Relaxed structures from a DFT study of Mo((CH3)3CN)2(N(CH3)2) adsorbed on Mo(110)

They can include metastable forms and reference structures, such as a clean host or a free molecule. Learned potentials proposed many of the starting structures, and made any amorphous part.

A slab (C10H24Mo101N3), relaxed in rev-vdW-DF2 with the first 50 atoms held:
138
Lattice="13.6343 0 0 -4.5448 12.8545 0 0 0 25" pbc="T T F"
Mo 0 0 6
Mo 2.727 0 6
Mo 5.454 0 6
Mo 8.181 0 6
Mo 10.907 0 6
Mo -0.909 2.571 6
Mo 1.818 2.571 6
Mo 4.545 2.571 6
Mo 7.272 2.571 6
Mo 9.998 2.571 6
Mo -1.818 5.142 6
Mo 0.909 5.142 6
Mo 3.636 5.142 6
Mo 6.363 5.142 6
Mo 9.089 5.142 6
Mo -2.727 7.713 6
Mo 0 7.713 6
Mo 2.727 7.713 6
Mo 5.454 7.713 6
Mo 8.181 7.713 6
Mo -3.636 10.284 6
Mo -0.909 10.284 6
Mo 1.818 10.284 6
Mo 4.545 10.284 6
Mo 7.272 10.284 6
Mo 0.909 1.286 8.226
Mo 3.636 1.286 8.226
Mo 6.363 1.286 8.226
Mo 9.089 1.286 8.226
Mo 11.816 1.286 8.226
Mo 0 3.856 8.226
Mo 2.727 3.856 8.226
Mo 5.454 3.856 8.226
Mo 8.181 3.856 8.226
Mo 10.907 3.856 8.226
Mo -0.909 6.427 8.226
Mo 1.818 6.427 8.226
Mo 4.545 6.427 8.226
Mo 7.272 6.427 8.226
Mo 9.999 6.427 8.226
Mo -1.818 8.998 8.226
Mo 0.909 8.998 8.226
Mo 3.636 8.998 8.226
Mo 6.363 8.998 8.226
Mo 9.089 8.998 8.226
Mo -2.727 11.569 8.226
Mo 0 11.569 8.226
Mo 2.727 11.569 8.226
Mo 5.454 11.569 8.226
Mo 8.181 11.569 8.226
Mo 0.915 5.135 10.447
Mo 6.385 5.149 10.444
Mo 9.111 5.149 10.447
Mo 2.728 7.711 10.439
Mo 5.451 7.718 10.45
Mo 1.829 10.272 10.439
Mo 4.551 10.287 10.447
Mo 0.866 12.833 10.424
Mo 0.004 0.008 10.451
Mo 2.716 0.003 10.452
Mo 10.889 0.014 10.47
Mo 1.835 2.558 10.471
Mo 4.557 2.556 10.495
Mo 7.277 2.584 10.465
Mo 9.981 2.578 10.492
Mo 12.719 2.572 10.451
Mo -1.811 5.139 10.454
Mo 3.648 5.13 10.455
Mo -2.728 7.717 10.464
Mo -0.001 7.702 10.458
Mo 8.179 7.718 10.454
Mo -0.919 10.264 10.454
Mo 7.272 10.291 10.458
Mo 9.994 10.289 10.456
Mo 3.636 12.852 10.462
Mo -0.009 11.504 12.535
Mo 6.334 1.144 12.577
Mo 0.928 1.276 12.605
Mo 11.821 1.266 12.571
Mo 0.016 3.849 12.572
Mo 2.694 3.879 12.61
Mo 10.954 3.864 12.626
Mo -0.897 6.439 12.587
Mo 1.818 6.435 12.589
Mo 9.989 6.44 12.567
Mo 4.521 6.51 12.572
Mo 7.303 6.455 12.561
Mo -1.842 8.985 12.593
Mo 0.917 8.962 12.573
Mo 3.645 8.991 12.604
Mo 6.375 9.025 12.593
Mo 9.101 9.021 12.609
Mo 2.795 11.494 12.583
Mo -2.745 11.583 12.584
Mo 5.454 11.594 12.609
Mo 8.179 11.571 12.601
Mo 8.171 3.832 12.692
Mo 5.447 4 12.723
Mo 3.673 1.307 12.75
Mo 9.072 1.325 12.805
N 4.971 1.196 14.397
Mo 6.587 2.571 14.525
N 8.607 2.684 14.5
H 11.399 3.095 14.664
H -0.114 11.263 14.728
H 3.292 3.134 14.892
N 5.16 4.151 14.921
H 10.432 4.651 14.928
H 1.66 11.636 15.006
H 3.213 4.892 15.318
H 6.762 5.494 15.312
H 2.684 0.081 15.401
H 10.476 0.917 15.429
C 10.723 3.67 15.355
C 3.802 3.96 15.432
C 0.636 11.753 15.403
H 5.136 6.209 15.478
C 4.832 0.365 15.639
C 9.485 2.842 15.7
C 5.736 5.292 15.653
C 3.39 0.445 16.165
C 9.917 1.46 16.21
H 11.354 3.878 16.233
H 0.569 11.162 16.332
H 6.844 0.797 16.387
H 3.112 1.475 16.424
H 9.043 0.847 16.479
H 3.796 3.693 16.509
H 8.454 4.605 16.466
C 5.791 0.922 16.705
H 5.746 5.097 16.745
C 8.72 3.592 16.801
H 5.577 1.988 16.909
H 10.562 1.556 17.097
H 7.797 3.058 17.083
H -1.263 12.675 17.066
H 5.689 0.389 17.663
H 9.337 3.682 17.709

A slab (C10H24Mo101N3), relaxed in rev-vdW-DF2 with the first 50 atoms held:
138
Lattice="13.6343 0 0 -4.5448 12.8545 0 0 0 25" pbc="T T F"
Mo 0 0 6
Mo 2.727 0 6
Mo 5.454 0 6
Mo 8.181 0 6
Mo 10.907 0 6
Mo -0.909 2.571 6
Mo 1.818 2.571 6
Mo 4.545 2.571 6
Mo 7.272 2.571 6
Mo 9.998 2.571 6
Mo -1.818 5.142 6
Mo 0.909 5.142 6
Mo 3.636 5.142 6
Mo 6.363 5.142 6
Mo 9.089 5.142 6
Mo -2.727 7.713 6
Mo 0 7.713 6
Mo 2.727 7.713 6
Mo 5.454 7.713 6
Mo 8.181 7.713 6
Mo -3.636 10.284 6
Mo -0.909 10.284 6
Mo 1.818 10.284 6
Mo 4.545 10.284 6
Mo 7.272 10.284 6
Mo 0.909 1.286 8.226
Mo 3.636 1.286 8.226
Mo 6.363 1.286 8.226
Mo 9.089 1.286 8.226
Mo 11.816 1.286 8.226
Mo 0 3.856 8.226
Mo 2.727 3.856 8.226
Mo 5.454 3.856 8.226
Mo 8.181 3.856 8.226
Mo 10.907 3.856 8.226
Mo -0.909 6.427 8.226
Mo 1.818 6.427 8.226
Mo 4.545 6.427 8.226
Mo 7.272 6.427 8.226
Mo 9.999 6.427 8.226
Mo -1.818 8.998 8.226
Mo 0.909 8.998 8.226
Mo 3.636 8.998 8.226
Mo 6.363 8.998 8.226
Mo 9.089 8.998 8.226
Mo -2.727 11.569 8.226
Mo 0 11.569 8.226
Mo 2.727 11.569 8.226
Mo 5.454 11.569 8.226
Mo 8.181 11.569 8.226
Mo 7.315 2.593 10.424
Mo 3.629 5.139 10.447
Mo 6.352 5.154 10.439
Mo 2.729 7.707 10.45
Mo 5.452 7.715 10.439
Mo -0.931 10.277 10.447
Mo 1.795 10.277 10.444
Mo 7.265 10.291 10.447
Mo 0.006 -0.001 10.451
Mo 8.168 0.015 10.495
Mo 10.89 0.013 10.471
Mo 1.837 2.557 10.47
Mo 4.545 2.573 10.462
Mo 10.009 2.568 10.452
Mo 12.722 2.563 10.451
Mo -1.814 5.137 10.456
Mo 0.908 5.135 10.458
Mo 9.099 5.162 10.454
Mo -2.726 7.708 10.464
Mo 0.002 7.707 10.454
Mo 8.181 7.724 10.457
Mo 4.532 10.295 10.455
Mo 9.992 10.287 10.454
Mo -1.8 12.848 10.492
Mo 0.904 12.842 10.466
Mo 8.191 3.922 12.536
Mo 0.903 1.305 12.571
Mo 11.797 1.295 12.606
Mo 6.392 1.427 12.578
Mo 2.726 3.831 12.608
Mo 10.927 3.842 12.583
Mo 0.001 3.854 12.601
Mo 5.385 3.931 12.581
Mo -0.92 6.405 12.608
Mo 1.806 6.401 12.593
Mo 4.535 6.435 12.604
Mo 10.023 6.442 12.592
Mo 7.263 6.464 12.572
Mo 3.659 8.916 12.572
Mo -1.808 8.986 12.567
Mo 0.877 8.971 12.561
Mo 6.362 8.992 12.59
Mo 9.078 8.987 12.586
Mo 5.486 11.546 12.608
Mo -2.773 11.562 12.625
Mo 8.164 11.577 12.573
Mo 2.732 11.426 12.724
Mo 0.009 11.594 12.692
Mo 3.654 1.247 12.805
Mo 9.053 1.262 12.751
N 7.754 1.372 14.4
Mo 6.134 0.002 14.527
N -0.431 12.746 14.501
H 8.36 4.144 14.719
H -3.221 12.318 14.663
H -2.244 10.771 14.941
N 3.007 11.27 14.923
H 4.879 12.28 14.91
H 6.572 3.822 14.983
H 1.397 9.934 15.303
H 4.95 10.522 15.332
H 2.23 1.655 15.411
H 10.054 2.431 15.423
C 7.588 3.68 15.39
C 4.363 11.455 15.444
C -2.541 11.754 15.36
H 3.018 9.21 15.474
C 7.897 2.206 15.638
C 2.423 10.13 15.649
C -1.311 12.593 15.7
C 2.791 1.121 16.198
C 9.33 2.095 16.183
H -3.174 11.55 16.239
H 7.663 4.277 16.314
H 5.865 1.832 16.364
H 9.578 1.062 16.458
H 3.659 1.743 16.464
H -0.267 10.846 16.488
H 4.359 11.72 16.523
C 6.91 1.681 16.695
H 2.409 10.321 16.742
C -0.543 11.86 16.812
H 7.095 0.61 16.906
H 2.143 1.029 17.083
H 9.444 2.728 17.077
H 0.373 12.406 17.092
H 7.018 2.214 17.653
H -1.163 11.774 17.717

A slab (C10H24Mo101N3), relaxed in rev-vdW-DF2 with the first 50 atoms held:
138
Lattice="13.6343 0 0 -4.5448 12.8545 0 0 0 25" pbc="T T F"
Mo 0 0 6
Mo 2.727 0 6
Mo 5.454 0 6
Mo 8.181 0 6
Mo 10.907 0 6
Mo -0.909 2.571 6
Mo 1.818 2.571 6
Mo 4.545 2.571 6
Mo 7.272 2.571 6
Mo 9.998 2.571 6
Mo -1.818 5.142 6
Mo 0.909 5.142 6
Mo 3.636 5.142 6
Mo 6.363 5.142 6
Mo 9.089 5.142 6
Mo -2.727 7.713 6
Mo 0 7.713 6
Mo 2.727 7.713 6
Mo 5.454 7.713 6
Mo 8.181 7.713 6
Mo -3.636 10.284 6
Mo -0.909 10.284 6
Mo 1.818 10.284 6
Mo 4.545 10.284 6
Mo 7.272 10.284 6
Mo 0.909 1.286 8.226
Mo 3.636 1.286 8.226
Mo 6.363 1.286 8.226
Mo 9.089 1.286 8.226
Mo 11.816 1.286 8.226
Mo 0 3.856 8.226
Mo 2.727 3.856 8.226
Mo 5.454 3.856 8.226
Mo 8.181 3.856 8.226
Mo 10.907 3.856 8.226
Mo -0.909 6.427 8.226
Mo 1.818 6.427 8.226
Mo 4.545 6.427 8.226
Mo 7.272 6.427 8.226
Mo 9.999 6.427 8.226
Mo -1.818 8.998 8.226
Mo 0.909 8.998 8.226
Mo 3.636 8.998 8.226
Mo 6.363 8.998 8.226
Mo 9.089 8.998 8.226
Mo -2.727 11.569 8.226
Mo 0 11.569 8.226
Mo 2.727 11.569 8.226
Mo 5.454 11.569 8.226
Mo 8.181 11.569 8.226
Mo 0.004 0.005 10.444
Mo 10.905 0.001 10.444
Mo -0.901 2.57 10.444
Mo 7.293 2.584 10.438
Mo 0.916 5.138 10.447
Mo 2.727 7.722 10.45
Mo -0.924 10.256 10.427
Mo 7.269 10.285 10.445
Mo 9.989 10.288 10.45
Mo 5.455 0.006 10.473
Mo 8.167 0.005 10.49
Mo 1.838 2.56 10.461
Mo 4.562 2.562 10.465
Mo 10.008 2.574 10.454
Mo -1.815 5.14 10.462
Mo 3.635 5.142 10.454
Mo 6.355 5.143 10.453
Mo 9.09 5.151 10.457
Mo 0.006 7.703 10.456
Mo 5.451 7.713 10.454
Mo 8.173 7.717 10.457
Mo 10.897 7.703 10.457
Mo 1.788 10.298 10.488
Mo 4.525 10.295 10.466
Mo -1.788 12.836 10.468
Mo -1.85 8.952 12.546
Mo 0.894 1.298 12.582
Mo 9.161 1.319 12.609
Mo 11.857 1.287 12.571
Mo 0.011 3.856 12.591
Mo 2.721 3.884 12.585
Mo 5.473 3.859 12.58
Mo 8.175 3.889 12.56
Mo 10.928 3.883 12.581
Mo -0.904 6.403 12.588
Mo 1.827 6.414 12.587
Mo 4.548 6.441 12.595
Mo 7.269 6.441 12.606
Mo 9.979 6.418 12.602
Mo 0.953 8.944 12.604
Mo 3.649 9.025 12.586
Mo 6.361 8.994 12.606
Mo 9.056 8.989 12.591
Mo -2.785 11.56 12.553
Mo 5.482 11.552 12.572
Mo 8.165 11.56 12.596
Mo 6.379 1.318 12.665
Mo -0.116 11.441 12.737
Mo 3.642 1.312 12.789
Mo 2.784 11.645 12.754
N 7.073 0.228 14.47
H 9.829 0.726 14.637
Mo 5.108 0.086 14.697
N -0.037 11.122 14.738
H 8.849 2.272 14.9
H 0.735 8.461 14.908
H -1.661 8.851 14.916
N 3.511 1.453 15.022
C 9.146 1.294 15.33
H 4.769 3.148 15.296
H -2.484 12.767 15.271
H 1.438 1.576 15.487
H 3.024 3.471 15.498
H 4.415 11.401 15.495
C 7.928 0.454 15.68
C 2.304 0.907 15.672
C 3.829 2.729 15.685
H -2.394 10.286 15.709
C 0.874 9.109 15.805
C -1.593 9.538 15.789
H 1.884 9.542 15.771
C -0.208 10.192 15.863
H 9.784 1.512 16.202
H 6.806 2.212 16.325
C 3.839 11.961 16.251
H 2.975 11.343 16.536
C 7.106 1.231 16.724
H 0.803 8.426 16.667
H -1.777 8.909 16.675
H 2.443 0.833 16.77
H 3.918 2.593 16.782
H 6.196 0.675 17.025
H 4.473 12.106 17.14
C -0.091 10.966 17.188
H 0.901 11.437 17.28
H -0.867 11.744 17.257
H 7.692 1.396 17.642
H -0.214 10.289 18.047

A slab (C10H24Mo101N3), relaxed in rev-vdW-DF2 with the first 50 atoms held:
138
Lattice="13.6343 0 0 -4.5448 12.8545 0 0 0 25" pbc="T T F"
Mo 0 0 6
Mo 2.727 0 6
Mo 5.454 0 6
Mo 8.181 0 6
Mo 10.907 0 6
Mo -0.909 2.571 6
Mo 1.818 2.571 6
Mo 4.545 2.571 6
Mo 7.272 2.571 6
Mo 9.998 2.571 6
Mo -1.818 5.142 6
Mo 0.909 5.142 6
Mo 3.636 5.142 6
Mo 6.363 5.142 6
Mo 9.089 5.142 6
Mo -2.727 7.713 6
Mo 0 7.713 6
Mo 2.727 7.713 6
Mo 5.454 7.713 6
Mo 8.181 7.713 6
Mo -3.636 10.284 6
Mo -0.909 10.284 6
Mo 1.818 10.284 6
Mo 4.545 10.284 6
Mo 7.272 10.284 6
Mo 0.909 1.286 8.226
Mo 3.636 1.286 8.226
Mo 6.363 1.286 8.226
Mo 9.089 1.286 8.226
Mo 11.816 1.286 8.226
Mo 0 3.856 8.226
Mo 2.727 3.856 8.226
Mo 5.454 3.856 8.226
Mo 8.181 3.856 8.226
Mo 10.907 3.856 8.226
Mo -0.909 6.427 8.226
Mo 1.818 6.427 8.226
Mo 4.545 6.427 8.226
Mo 7.272 6.427 8.226
Mo 9.999 6.427 8.226
Mo -1.818 8.998 8.226
Mo 0.909 8.998 8.226
Mo 3.636 8.998 8.226
Mo 6.363 8.998 8.226
Mo 9.089 8.998 8.226
Mo -2.727 11.569 8.226
Mo 0 11.569 8.226
Mo 2.727 11.569 8.226
Mo 5.454 11.569 8.226
Mo 8.181 11.569 8.226
Mo 12.71 2.543 10.427
Mo 7.269 2.572 10.445
Mo 9.989 2.575 10.45
Mo 6.36 5.143 10.444
Mo 9.094 5.146 10.444
Mo 2.748 7.726 10.437
Mo 8.188 7.711 10.444
Mo -3.629 10.28 10.447
Mo 2.727 0.01 10.45
Mo 5.451 0 10.454
Mo 8.173 0.005 10.457
Mo 1.788 2.585 10.488
Mo 4.525 2.583 10.466
Mo -1.788 5.124 10.468
Mo 0.91 5.148 10.474
Mo 3.623 5.147 10.49
Mo -2.706 7.702 10.461
Mo 0.017 7.704 10.465
Mo 5.463 7.715 10.454
Mo -0.909 10.284 10.454
Mo 1.81 10.285 10.452
Mo 4.545 10.293 10.457
Mo 7.274 10.282 10.462
Mo -4.539 12.844 10.456
Mo 6.352 12.845 10.457
Mo 11.783 1.239 12.544
Mo 0.951 1.23 12.606
Mo 3.649 1.313 12.586
Mo 6.362 1.281 12.605
Mo 9.057 1.276 12.592
Mo 5.482 3.84 12.573
Mo 8.165 3.848 12.597
Mo 10.85 3.846 12.553
Mo 7.312 6.429 12.571
Mo 9.984 6.439 12.582
Mo 4.616 6.461 12.607
Mo -1.824 9.025 12.585
Mo 0.928 9.001 12.58
Mo 3.63 9.031 12.559
Mo 6.383 9.025 12.58
Mo 9.1 8.998 12.591
Mo 8.185 11.545 12.588
Mo -2.717 11.555 12.586
Mo 0.003 11.582 12.595
Mo 2.724 11.583 12.606
Mo 5.434 11.56 12.602
Mo -0.116 3.728 12.739
Mo 1.834 6.461 12.663
Mo 2.784 3.933 12.754
Mo -0.904 6.453 12.79
N 2.533 5.373 14.468
H 5.286 5.913 14.641
N -0.03 3.411 14.74
Mo 0.568 5.23 14.696
H 0.69 0.731 14.886
H 11.935 1.187 14.937
H 4.279 7.439 14.909
N -1.034 6.59 15.023
H 11.158 5.042 15.27
C 4.591 6.465 15.335
H 0.213 8.292 15.295
H 4.463 3.72 15.48
H 10.528 6.701 15.494
H -1.534 8.605 15.496
H 1.884 1.793 15.716
C 3.387 5.602 15.678
C 11.397 6.035 15.674
C -0.725 7.868 15.684
C 0.869 1.378 15.778
C 12.044 1.852 15.821
H 11.255 2.617 15.777
C -0.192 2.479 15.866
C 3.866 4.258 16.237
H 5.224 6.687 16.209
H 2.239 7.338 16.34
H 3.014 3.615 16.503
H 0.81 0.695 16.641
H 11.874 1.212 16.702
C 2.553 6.357 16.73
H -2.094 5.958 16.771
H -0.634 7.734 16.781
H 1.652 5.786 17.026
H 4.487 4.405 17.134
C -0.03 3.244 17.192
H 0.978 3.679 17.271
H -0.777 4.048 17.275
H 3.136 6.523 17.649
H -0.164 2.568 18.049
